Relaxed surfaces of Hf4B6CdBi (P3m1)

Miller indices refer to the conventional cell with roughly a = 3.2 Å, c = 18.3 Å. A slab's termination, or an adsorbate's site, needn't be the most stable one. Unless it was free, the lattice is the bulk crystal's, which may come from another functional.

A (0001) slab (6 B, 1 Bi, 1 Cd and 4 Hf atoms), relaxed in PBEsol with the first 4 atoms held:
12
Lattice="3.1646 0 0 -1.5823 2.7406 0 0 0 30.1829" pbc="T T F"
Hf 0 0 13.429
B 1.582 0.914 15.148
B 0 1.827 15.144
Hf 0 0 16.864
Bi 0 1.827 7.514
Hf 0 0 10.056
B 1.582 0.914 11.711
B 0 1.827 11.717
B 1.582 0.914 18.588
B 0 1.827 18.578
Hf 0 0 20.235
Cd 0 1.827 22.733
